Relaxed structures from a DFT study of a regular Ge-Ge bond near the interface of nitrided GeO2 on Ge(001)

They can include metastable forms and reference structures, such as a clean host or a free molecule. Learned potentials proposed many of the starting structures, and made any amorphous part.

A reaction's end (FGe125H5N8O56), relaxed in r2SCAN:
195
Lattice="11.3532 0 0 0 11.3532 0 0.4159 -0.037 28.0251" pbc="T T T"
O 5.484 0.057 0.156
O 5.669 5.473 0.205
O 0.104 6.251 0.2
Ge 6.928 6.592 0.824
Ge 4.51 10.045 0.784
Ge 1.208 0.888 0.859
Ge 4.477 4.39 0.995
Ge 1.503 7.062 1.029
Ge 10.685 10.523 0.997
Ge 9.522 3.595 1.052
Ge 7.71 1.909 1.17
Ge 5.872 8.468 2.099
Ge 0.16 2.714 2.176
Ge 8.814 0.047 2.298
Ge 8.615 5.551 2.255
Ge 0.195 8.653 2.306
Ge 2.968 11.264 2.268
Ge 5.822 2.834 2.365
Ge 2.947 5.651 2.381
Ge 10.088 7.082 3.575
Ge 7.326 9.876 3.559
Ge 4.396 1.348 3.671
Ge 1.535 4.149 3.661
Ge 4.425 7.143 3.666
Ge 10.143 1.431 3.8
Ge 7.218 4.258 3.809
Ge 1.634 9.903 3.811
Ge 0.136 5.636 5.035
Ge 5.877 11.278 5.027
Ge 2.975 2.769 5.099
Ge 5.816 5.726 5.138
Ge 8.686 8.474 5.053
Ge 0.198 -0.007 5.174
Ge 8.682 2.837 5.169
Ge 3.048 8.488 5.172
Ge 7.262 1.357 6.5
Ge 4.394 4.236 6.495
Ge 10.101 4.271 6.544
Ge 1.585 7.022 6.494
Ge 7.264 7.119 6.537
Ge 4.474 9.919 6.539
Ge 10.105 9.893 6.511
Ge 1.591 1.399 6.588
Ge 5.832 2.803 7.888
Ge 8.685 5.693 7.935
Ge 0.18 8.464 7.905
Ge 3.033 11.322 7.947
Ge 8.688 11.319 7.936
Ge 0.161 2.84 7.967
Ge 2.994 5.633 7.951
Ge 5.858 8.509 7.983
Ge 4.431 1.401 9.343
Ge 7.246 4.251 9.297
Ge 1.614 9.868 9.337
Ge 10.089 1.407 9.38
Ge 1.586 4.232 9.392
Ge 4.418 7.066 9.383
Ge 10.116 7.09 9.354
Ge 7.285 9.926 9.378
Ge 0.19 11.287 10.733
Ge 5.851 -0.001 10.755
Ge 3.016 2.793 10.774
Ge 8.639 2.879 10.754
Ge 5.857 5.633 10.772
Ge 0.178 5.685 10.773
Ge 3.009 8.483 10.829
Ge 8.701 8.499 10.772
Ge 1.617 1.324 12.159
Ge 7.195 1.475 12.162
Ge 4.436 4.205 12.189
Ge 10.063 4.32 12.168
Ge 7.289 7.073 12.182
Ge 4.484 9.925 12.207
Ge 10.132 9.891 12.185
Ge 1.575 7.053 12.257
Ge 8.674 0.057 13.44
Ge 11.472 2.783 13.416
Ge 3.039 5.59 13.61
Ge 5.906 8.484 13.618
Ge 3.082 11.325 13.648
Ge 5.772 2.803 13.706
Ge 8.697 5.755 13.69
Ge 11.478 8.453 13.69
Ge 10.047 1.453 14.867
Ge 1.519 4.089 14.857
Ge 7.353 10.029 14.913
Ge 7.282 4.241 15.003
Ge 4.469 7.045 15.008
Ge 1.643 9.881 14.996
Ge 4.383 1.367 15.249
Ge 9.994 7.203 15.3
Ge 11.563 0.084 16.157
Ge 0.339 5.684 16.245
Ge 8.726 2.863 16.349
Ge 6.029 5.789 16.415
Ge 2.759 8.128 16.353
Ge 2.521 2.543 16.508
Ge 9.05 9.267 16.513
Ge 5.975 11.275 16.504
O 1.699 6.746 16.57
O 7.246 7.011 16.925
N 1.216 1.329 17.194
H 9.657 3.704 17.214
N 10.452 10.319 17.19
O 4.939 10.181 17.458
Ge 7.238 1.596 17.785
O 11.528 4.757 17.783
N 2.958 3.62 17.998
O 5.393 5.255 17.982
O 5.697 2.465 18.065
O 3.165 8.234 18.065
N 8.066 9.399 18.11
Ge 7.318 7.785 18.516
Ge 4.691 3.779 18.603
Ge 4.537 9.038 18.728
Ge 1.538 0.655 18.848
Ge 1.553 4.451 18.847
Ge 11.096 9.627 18.788
O 1.374 10.257 18.816
O 11.21 7.884 18.86
O 5.725 7.857 19.187
O 3.197 0.973 19.282
N 8.204 1.147 19.332
O 8.373 6.88 19.534
Ge 8.423 10.634 19.487
O 1.893 5.996 19.581
O 8.541 4.049 19.832
O 0.404 0.963 20.136
O 10.021 10.185 20.068
Ge 0.498 6.884 20.158
O 0.992 3.59 20.252
O 4.133 9.727 20.269
O 4.798 3.806 20.353
Ge 3.902 0.04 20.592
Ge 8.45 2.467 20.647
Ge 8.87 5.609 20.588
O 7.164 10.134 20.576
O 5.393 0.894 20.848
O 10.585 5.859 20.83
Ge 11.631 2.335 21.196
Ge 5.384 2.55 21.432
O 1.172 7.873 21.418
O 9.928 2.414 21.612
O 7.095 2.71 21.781
O 2.875 0.117 21.987
O 8.02 5.705 22.127
Ge 7.239 10.015 22.314
O 8.178 8.537 22.492
O 1.218 2.262 22.689
O 4.199 2.601 22.745
H 5.857 10.032 22.918
O 8.264 11.317 22.935
Ge 2.795 1.548 22.995
O 5.702 7.31 22.981
Ge 7.444 7.071 23.054
Ge 1.499 7.435 23.069
O 1.63 5.657 23.261
O 3.046 8.115 23.54
O 11.496 8.245 23.852
Ge 4.469 7.332 24.214
O 3.013 0.906 24.599
O 4.171 5.644 24.603
Ge 8.547 0.097 24.661
Ge 2.499 5.139 24.73
O 7.791 7.009 24.747
O 9.194 1.707 24.955
O 0.557 10.94 25.024
Ge 11.077 9.397 25.101
O 9.424 9.994 25.133
O 2.572 3.471 25.264
O 6.942 11.297 25.416
H 6.956 4.258 25.464
N 7.95 4.329 25.646
O 10.299 5.871 25.724
O 4.915 8.183 25.686
Ge 2.069 0.01 25.779
O 1.765 6.273 25.832
Ge 8.559 5.998 25.918
O 5.062 1.973 26.124
O 2.628 9.755 26.143
Ge 8.733 2.83 26.245
O 11.32 8.416 26.547
Ge 3.441 2.552 26.55
Ge 11.591 6.678 26.555
Ge 6.329 0.919 26.744
Ge 3.885 8.843 26.962
H 10.788 2.141 27.143
N 2.34 1.186 27.156
F 10.912 1.157 27.155
O 10.14 3.419 27.215
N 7.711 1.875 27.391
O 8.286 6.912 27.392
H 10.514 10.093 27.689
O 3.712 3.721 27.835
O 3.103 7.533 27.838

A reaction's end (FGe125H5N8O56), relaxed in r2SCAN:
195
Lattice="11.3532 0 0 0 11.3532 0 0.4159 -0.037 28.0251" pbc="T T T"
O 5.618 0.017 0.195
O 0.202 6.175 0.206
O 5.629 5.435 0.272
Ge 4.555 10.039 0.741
Ge 6.986 6.531 0.805
Ge 1.192 0.929 0.853
Ge 10.658 10.578 0.957
Ge 9.584 3.559 1.072
Ge 4.432 4.334 1.105
Ge 1.53 7.073 1.052
Ge 7.719 1.936 1.194
Ge 5.895 8.441 2.06
Ge 0.182 2.712 2.234
Ge 2.971 11.25 2.218
Ge 8.801 0.06 2.311
Ge 8.648 5.508 2.27
Ge 0.171 8.675 2.26
Ge 5.837 2.817 2.422
Ge 2.939 5.668 2.441
Ge 7.324 9.86 3.547
Ge 10.078 7.094 3.565
Ge 4.38 1.323 3.672
Ge 1.536 4.153 3.706
Ge 4.462 7.141 3.673
Ge 10.153 1.413 3.823
Ge 7.234 4.257 3.839
Ge 1.629 9.905 3.778
Ge 0.126 5.65 5.045
Ge 5.869 11.258 5.022
Ge 2.981 2.759 5.115
Ge 3.048 8.489 5.149
Ge 8.683 8.473 5.056
Ge 8.692 2.823 5.186
Ge 5.827 5.72 5.16
Ge 0.207 11.328 5.182
Ge 7.257 1.343 6.5
Ge 4.4 4.227 6.506
Ge 1.591 7.024 6.492
Ge 7.269 7.119 6.55
Ge 4.465 9.912 6.538
Ge 10.108 9.881 6.517
Ge 1.59 1.391 6.597
Ge 10.098 4.272 6.553
Ge 5.835 2.791 7.895
Ge 8.682 5.688 7.946
Ge 0.183 8.456 7.91
Ge 8.687 11.31 7.936
Ge 0.16 2.837 7.971
Ge 2.993 5.627 7.951
Ge 5.85 8.504 7.986
Ge 3.032 11.315 7.953
Ge 4.43 1.392 9.347
Ge 7.244 4.243 9.303
Ge 1.612 9.862 9.342
Ge 10.083 1.403 9.381
Ge 1.586 4.226 9.394
Ge 4.414 7.059 9.387
Ge 10.117 7.082 9.359
Ge 7.282 9.92 9.38
Ge 0.184 11.282 10.734
Ge 5.848 -0.008 10.759
Ge 3.014 2.786 10.775
Ge 8.636 2.872 10.759
Ge 5.852 5.624 10.776
Ge 0.175 5.676 10.777
Ge 3.004 8.475 10.832
Ge 8.698 8.49 10.772
Ge 1.613 1.317 12.159
Ge 7.189 1.469 12.166
Ge 4.431 4.196 12.193
Ge 10.06 4.313 12.172
Ge 7.286 7.064 12.183
Ge 4.48 9.917 12.209
Ge 10.126 9.884 12.186
Ge 1.568 7.047 12.259
Ge 8.667 0.048 13.441
Ge 11.467 2.775 13.416
Ge 3.027 5.58 13.608
Ge 5.9 8.473 13.618
Ge 3.076 11.318 13.648
Ge 5.767 2.797 13.711
Ge 8.694 5.749 13.693
Ge 11.471 8.447 13.694
Ge 10.039 1.445 14.863
Ge 1.508 4.083 14.858
Ge 7.342 10.022 14.913
Ge 7.279 4.235 15.007
Ge 4.456 7.034 15
Ge 1.636 9.876 14.997
Ge 4.373 1.362 15.25
Ge 9.984 7.202 15.307
Ge 11.555 0.081 16.155
Ge 0.328 5.679 16.246
Ge 2.752 8.12 16.349
Ge 8.721 2.851 16.35
Ge 6.016 5.785 16.409
Ge 2.514 2.541 16.508
Ge 9.036 9.27 16.52
Ge 5.961 11.265 16.502
O 1.697 6.734 16.558
O 7.208 7.039 16.9
N 1.205 1.329 17.19
H 9.657 3.686 17.216
N 10.444 10.316 17.188
O 4.927 10.162 17.449
Ge 7.229 1.58 17.781
O 11.527 4.755 17.786
O 5.693 2.461 18.049
N 2.962 3.63 17.988
O 5.401 5.254 17.985
O 3.162 8.211 18.061
N 8.049 9.403 18.118
Ge 7.302 7.784 18.504
Ge 4.694 3.776 18.6
Ge 4.526 9.026 18.726
Ge 1.523 0.653 18.844
Ge 1.557 4.455 18.846
O 11.197 7.872 18.834
Ge 11.094 9.617 18.781
O 1.369 10.252 18.808
O 5.723 7.859 19.202
O 3.184 0.969 19.266
N 8.191 1.129 19.329
O 8.378 6.855 19.474
Ge 8.422 10.621 19.503
O 1.875 5.999 19.595
O 8.486 4.024 19.799
O 0.375 0.961 20.121
Ge 0.455 6.867 20.144
O 10.025 10.17 20.066
O 1.025 3.565 20.241
O 4.802 3.798 20.349
O 4.119 9.721 20.261
Ge 8.835 5.584 20.547
Ge 3.887 0.034 20.577
Ge 8.426 2.455 20.636
O 7.209 10.135 20.645
O 5.379 0.885 20.829
O 10.556 5.804 20.779
Ge 11.612 2.336 21.18
Ge 5.369 2.535 21.43
O 1.061 7.876 21.42
O 9.91 2.433 21.591
O 7.083 2.676 21.788
O 2.841 0.111 21.957
O 7.97 5.689 22.071
Ge 7.333 9.997 22.379
O 8.254 8.504 22.541
O 1.189 2.26 22.678
O 4.175 2.577 22.733
Ge 2.763 1.535 22.972
O 5.749 7.413 22.956
H 5.963 10.062 23.003
O 8.393 11.266 23.023
Ge 7.466 7.046 23.055
Ge 1.448 7.44 23.059
O 1.476 5.666 23.29
O 3.012 8.146 23.445
O 11.5 8.268 23.901
Ge 4.433 7.337 24.096
O 4.098 5.631 24.226
O 2.945 0.887 24.57
Ge 2.492 5.138 24.665
O 7.826 6.848 24.732
Ge 8.63 -0.011 24.759
O 9.493 1.446 25.195
H 7.302 4.046 25.2
Ge 11.082 9.34 25.205
O 9.397 9.83 25.247
O 0.465 10.935 25.189
O 2.615 3.497 25.275
N 8.294 4.135 25.405
O 6.995 -0.031 25.452
O 4.854 8.072 25.642
O 10.451 5.865 25.674
Ge 2.04 0.022 25.787
Ge 8.704 5.831 25.826
O 1.91 6.291 25.848
F 5.639 4.593 26.012
O 2.656 9.778 26.117
O 4.964 1.786 26.187
Ge 8.959 2.721 26.298
Ge 3.426 2.563 26.579
Ge 11.711 6.638 26.569
O 11.414 8.372 26.64
Ge 6.373 0.935 26.783
H 5.853 5.003 26.863
Ge 3.906 8.84 26.915
N 2.212 1.25 27.128
O 10.26 3.364 27.31
O 8.342 6.66 27.345
N 7.729 1.949 27.41
H 10.476 10.276 27.613
O 3.15 7.591 27.907
O 3.682 3.627 27.955

A reaction's end (FGe125H5N8O56), relaxed in r2SCAN:
195
Lattice="11.3532 0 0 0 11.3532 0 0.4159 -0.037 28.0251" pbc="T T T"
O 5.548 0.035 0.205
O 5.252 5.757 0.273
O 0.191 6.166 0.345
Ge 6.954 6.236 0.494
Ge 1.194 0.899 0.869
Ge 4.564 10.018 0.865
Ge 9.848 3.824 0.975
Ge 4.327 4.424 0.996
Ge 10.642 10.585 0.97
Ge 7.428 1.64 1.196
Ge 1.525 7.095 1.155
H 8.626 2.768 1.545
Ge 6.007 8.345 1.969
Ge 0.247 2.721 2.237
Ge 8.657 5.657 2.189
Ge 0.169 8.723 2.306
Ge 2.966 11.269 2.26
Ge 8.794 0.004 2.375
Ge 5.733 2.906 2.351
Ge 2.931 5.673 2.5
Ge 4.482 7.201 3.635
Ge 10.063 7.168 3.596
Ge 7.244 9.84 3.564
Ge 4.342 1.401 3.682
Ge 7.235 4.313 3.725
Ge 10.127 1.471 3.795
Ge 1.515 4.188 3.757
Ge 1.617 9.954 3.819
Ge 5.846 11.317 5.013
Ge 8.658 2.886 5.139
Ge 0.091 5.689 5.063
Ge 5.822 5.753 5.107
Ge 3.048 8.506 5.142
Ge 8.645 8.522 5.084
Ge 0.178 0.033 5.183
Ge 2.959 2.804 5.158
Ge 7.241 1.396 6.481
Ge 4.41 4.274 6.499
Ge 10.061 4.306 6.55
Ge 1.579 7.065 6.491
Ge 7.246 7.129 6.544
Ge 10.09 9.929 6.52
Ge 4.446 9.952 6.527
Ge 1.564 1.426 6.614
Ge 8.669 0.007 7.929
Ge 5.825 2.831 7.894
Ge 2.987 5.666 7.943
Ge 0.168 8.497 7.907
Ge 0.132 2.874 7.972
Ge 8.656 5.717 7.951
Ge 5.834 8.536 7.97
Ge 3.011 11.341 7.954
Ge 4.416 1.423 9.337
Ge 7.228 4.273 9.313
Ge 10.098 7.117 9.348
Ge 1.595 9.895 9.348
Ge 10.065 1.438 9.387
Ge 1.573 4.262 9.383
Ge 4.399 7.098 9.383
Ge 7.267 9.954 9.366
Ge 0.169 11.316 10.739
Ge 5.834 0.021 10.751
Ge 2.999 2.814 10.764
Ge 8.621 2.903 10.767
Ge 5.834 5.66 10.774
Ge 11.509 5.71 10.763
Ge 2.99 8.508 10.833
Ge 8.685 8.527 10.766
Ge 1.602 1.351 12.161
Ge 7.175 1.494 12.165
Ge 4.416 4.22 12.184
Ge 10.052 4.343 12.171
Ge 1.543 7.077 12.244
Ge 7.272 7.1 12.177
Ge 4.471 9.948 12.207
Ge 10.115 9.915 12.189
Ge 8.651 0.074 13.443
Ge 11.457 2.807 13.424
Ge 3.07 -0.005 13.647
Ge 2.994 5.599 13.578
Ge 5.885 8.498 13.619
Ge 5.756 2.823 13.709
Ge 8.68 5.78 13.684
Ge 11.468 8.477 13.696
Ge 10.031 1.468 14.867
Ge 1.506 4.111 14.867
Ge 7.34 10.036 14.916
Ge 7.27 4.264 15.001
Ge 4.415 7.04 14.962
Ge 1.644 9.901 15.004
Ge 4.374 1.381 15.256
Ge 9.984 7.215 15.296
Ge 11.558 0.104 16.155
Ge 8.719 2.888 16.345
Ge 0.332 5.711 16.254
Ge 5.963 5.801 16.376
Ge 2.766 8.14 16.362
Ge 2.517 2.565 16.516
Ge 9.058 9.282 16.504
Ge 5.971 11.284 16.511
O 1.657 6.804 16.611
O 7.054 7.165 16.801
N 1.213 1.347 17.194
H 9.658 3.73 17.197
N 10.461 10.325 17.188
O 4.972 10.193 17.506
Ge 7.235 1.612 17.775
O 11.521 4.781 17.787
N 2.949 3.632 18.02
O 5.385 5.276 17.975
O 5.701 2.487 18.076
O 3.25 8.185 18.059
N 8.085 9.389 18.106
Ge 7.315 7.772 18.441
Ge 4.689 3.799 18.613
Ge 1.556 0.655 18.835
Ge 4.586 9.023 18.755
Ge 11.107 9.637 18.788
O 1.391 10.256 18.792
Ge 1.534 4.462 18.86
O 11.233 7.9 18.901
O 8.449 6.665 19.127
O 3.216 0.968 19.262
N 8.211 1.129 19.304
O 5.799 7.878 19.272
Ge 8.425 10.625 19.474
O 1.879 5.992 19.623
O 8.611 3.961 19.741
O 0.43 0.95 20.132
O 10.026 10.195 20.064
O 0.898 3.611 20.24
Ge 0.491 6.892 20.204
O 4.13 9.718 20.279
O 4.791 3.81 20.366
Ge 8.857 5.574 20.405
Ge 3.91 0.038 20.581
Ge 8.46 2.431 20.622
O 7.161 10.175 20.573
O 5.397 0.897 20.844
O 10.521 5.912 20.839
Ge 11.62 2.318 21.191
Ge 5.386 2.549 21.436
O 1.18 7.847 21.485
O 9.916 2.36 21.622
O 7.109 2.707 21.76
O 7.788 5.716 21.782
O 2.867 0.119 21.964
Ge 7.249 9.968 22.3
O 8.201 8.493 22.376
O 1.218 2.268 22.674
O 4.205 2.573 22.759
H 5.868 9.95 22.904
Ge 2.785 1.535 22.992
Ge 7.583 6.989 22.966
O 8.281 11.233 22.986
Ge 1.572 7.397 23.12
O 1.657 5.621 23.31
O 5.886 7.248 23.27
O 3.154 8.036 23.543
O 11.599 8.188 23.961
O 8.607 6.635 24.303
Ge 4.524 7.269 24.347
H 8.287 3.832 24.383
O 2.929 0.841 24.582
O 4.192 5.582 24.679
Ge 8.56 11.286 24.716
Ge 2.518 5.093 24.776
O 9.386 1.415 25.133
O 2.574 3.409 25.239
Ge 11.046 9.271 25.207
O 9.363 9.774 25.152
O 0.428 10.87 25.227
N 8.192 4.002 25.382
O 6.913 11.231 25.405
Ge 2.013 -0.034 25.793
Ge 8.674 5.712 25.766
O 4.917 8.147 25.806
O 1.805 6.219 25.902
O 10.388 5.573 26.133
O 2.652 9.74 26.13
O 4.983 1.856 26.19
Ge 8.911 2.638 26.341
Ge 3.38 2.509 26.568
Ge 6.322 0.866 26.73
Ge 11.661 6.582 26.696
O 11.263 8.295 26.663
O 7.919 6.78 26.941
Ge 3.879 8.865 27.042
N 2.203 1.192 27.135
N 7.76 1.723 27.405
O 10.296 3.05 27.378
H 10.467 10.284 27.622
O 3.587 3.67 27.864
O 2.999 7.598 27.882
F 7.886 4.406 28.021

A reaction's end (FGe125H5N8O56), relaxed in r2SCAN:
195
Lattice="11.3532 0 0 0 11.3532 0 0.4159 -0.037 28.0251" pbc="T T T"
O 5.569 11.341 0.121
O 5.643 5.503 0.217
O 0.036 6.339 0.199
Ge 6.932 6.589 0.834
Ge 4.524 10.041 0.781
Ge 1.165 0.881 0.851
Ge 9.551 3.603 1.008
Ge 4.441 4.423 0.988
Ge 1.462 7.101 1.032
Ge 10.65 10.477 1.049
Ge 7.716 1.947 1.203
Ge 5.871 8.463 2.109
Ge 0.149 2.708 2.177
Ge 8.634 5.538 2.249
Ge 2.96 11.268 2.245
Ge 8.791 0.058 2.329
Ge 5.795 2.865 2.346
Ge 2.91 5.672 2.376
Ge 0.212 8.668 2.394
Ge 10.083 7.074 3.598
Ge 7.315 9.874 3.575
Ge 4.391 1.352 3.655
Ge 1.527 4.146 3.661
Ge 4.419 7.137 3.668
Ge 10.15 1.427 3.812
Ge 7.224 4.26 3.801
Ge 1.677 9.914 3.847
Ge 0.133 5.627 5.047
Ge 5.867 11.282 5.029
Ge 2.977 2.773 5.096
Ge 5.816 5.718 5.136
Ge 8.683 8.473 5.065
Ge 0.211 -0.006 5.186
Ge 8.682 2.835 5.17
Ge 3.073 8.485 5.197
Ge 7.26 1.357 6.502
Ge 4.395 4.234 6.498
Ge 1.586 7.02 6.499
Ge 7.26 7.115 6.541
Ge 10.11 9.892 6.515
Ge 1.598 1.405 6.597
Ge 10.098 4.266 6.553
Ge 4.486 9.922 6.559
Ge 5.833 2.802 7.893
Ge 8.684 5.691 7.94
Ge 0.182 8.462 7.91
Ge 8.69 11.319 7.937
Ge 0.163 2.839 7.976
Ge 2.996 5.631 7.955
Ge 5.867 8.507 7.995
Ge 3.035 11.323 7.956
Ge 7.247 4.248 9.302
Ge 1.616 9.865 9.342
Ge 4.435 1.399 9.35
Ge 10.091 1.404 9.385
Ge 1.59 4.23 9.398
Ge 4.42 7.064 9.388
Ge 10.117 7.087 9.358
Ge 7.295 9.924 9.386
Ge 0.191 11.284 10.738
Ge 5.856 -0.005 10.76
Ge 3.019 2.791 10.78
Ge 8.642 2.877 10.757
Ge 5.859 5.63 10.777
Ge 0.18 5.683 10.777
Ge 3.011 8.48 10.832
Ge 8.708 8.496 10.78
Ge 1.621 1.32 12.164
Ge 7.199 1.472 12.166
Ge 4.44 4.201 12.194
Ge 10.067 4.316 12.172
Ge 7.292 7.069 12.186
Ge 4.487 9.921 12.209
Ge 10.137 9.888 12.193
Ge 1.578 7.05 12.261
Ge 8.678 0.055 13.446
Ge 11.475 2.78 13.419
Ge 3.042 5.587 13.614
Ge 5.908 8.479 13.621
Ge 5.775 2.798 13.71
Ge 8.7 5.749 13.693
Ge 11.484 8.45 13.695
Ge 3.086 11.32 13.651
Ge 10.052 1.451 14.873
Ge 1.525 4.082 14.86
Ge 7.356 10.024 14.915
Ge 7.286 4.234 15.006
Ge 4.471 7.041 15.011
Ge 1.649 9.877 15.001
Ge 4.389 1.36 15.254
Ge 10.001 7.196 15.3
Ge 11.569 0.08 16.161
Ge 0.346 5.68 16.245
Ge 8.731 2.86 16.355
Ge 6.03 5.782 16.415
Ge 2.764 8.124 16.36
Ge 2.526 2.533 16.512
Ge 9.057 9.258 16.508
Ge 5.982 11.268 16.511
O 1.706 6.74 16.575
O 7.246 7.006 16.922
N 1.222 1.321 17.204
H 9.659 3.703 17.221
N 10.455 10.313 17.188
O 4.943 10.18 17.47
Ge 7.244 1.59 17.792
O 11.531 4.75 17.781
N 2.962 3.608 18.003
O 5.396 5.247 17.983
O 5.703 2.456 18.074
O 3.169 8.231 18.072
N 8.074 9.39 18.103
Ge 7.32 7.78 18.512
Ge 4.694 3.772 18.606
Ge 4.541 9.034 18.736
Ge 1.554 4.438 18.845
O 11.212 7.873 18.846
Ge 11.1 9.618 18.783
O 1.378 10.246 18.814
Ge 1.548 0.643 18.856
O 5.728 7.847 19.184
O 3.205 0.962 19.293
N 8.21 1.138 19.341
O 8.377 6.869 19.524
Ge 8.428 10.622 19.481
O 1.896 5.982 19.578
O 8.564 4.041 19.846
Ge 0.503 6.879 20.147
O 10.025 10.174 20.065
O 0.428 0.943 20.159
O 0.974 3.584 20.246
O 4.139 9.722 20.28
O 4.801 3.799 20.356
O 7.161 10.093 20.548
Ge 3.914 0.036 20.605
Ge 8.874 5.611 20.592
Ge 8.468 2.457 20.656
O 10.587 5.874 20.844
O 5.41 0.888 20.851
Ge 11.646 2.324 21.206
Ge 5.401 2.546 21.431
O 1.202 7.878 21.385
O 9.943 2.395 21.625
O 7.11 2.716 21.784
O 2.903 0.122 22.012
O 8.003 5.722 22.121
Ge 7.22 10.025 22.289
O 8.162 8.555 22.532
O 1.245 2.272 22.693
O 4.232 2.602 22.758
O 8.244 0.004 22.85
H 5.841 10.061 22.896
Ge 2.822 1.56 23.011
Ge 7.409 7.082 23.047
O 5.671 7.347 22.952
Ge 1.498 7.461 23.047
O 1.624 5.686 23.263
O 3.029 8.15 23.551
O 11.489 8.301 23.782
Ge 4.457 7.364 24.209
Ge 8.552 0.151 24.57
O 3.043 0.922 24.621
O 4.159 5.679 24.603
Ge 2.492 5.158 24.732
O 7.678 6.937 24.748
O 9.19 1.766 24.869
Ge 11.058 9.437 25.038
O 9.405 10.026 25.021
O 0.54 10.985 25.012
O 2.61 3.48 25.233
H 7.064 4.203 25.193
O 6.943 0.001 25.33
N 7.921 4.304 25.72
O 10.262 5.941 25.666
O 4.898 8.216 25.681
Ge 2.054 0.031 25.771
Ge 8.524 5.986 25.918
O 1.736 6.243 25.862
O 5.079 1.985 26.246
Ge 8.828 2.851 26.233
O 2.615 9.787 26.16
Ge 11.554 6.708 26.533
O 11.314 8.451 26.473
Ge 3.419 2.565 26.561
Ge 6.372 0.898 26.73
Ge 3.869 8.86 26.966
N 2.241 1.234 27.136
F 10.149 0.629 27.185
O 10.121 3.542 27.224
H 9.177 0.825 27.278
N 7.894 1.7 27.36
O 8.277 6.907 27.392
O 3.667 3.746 27.838
O 3.064 7.561 27.836
H 10.551 9.755 27.839
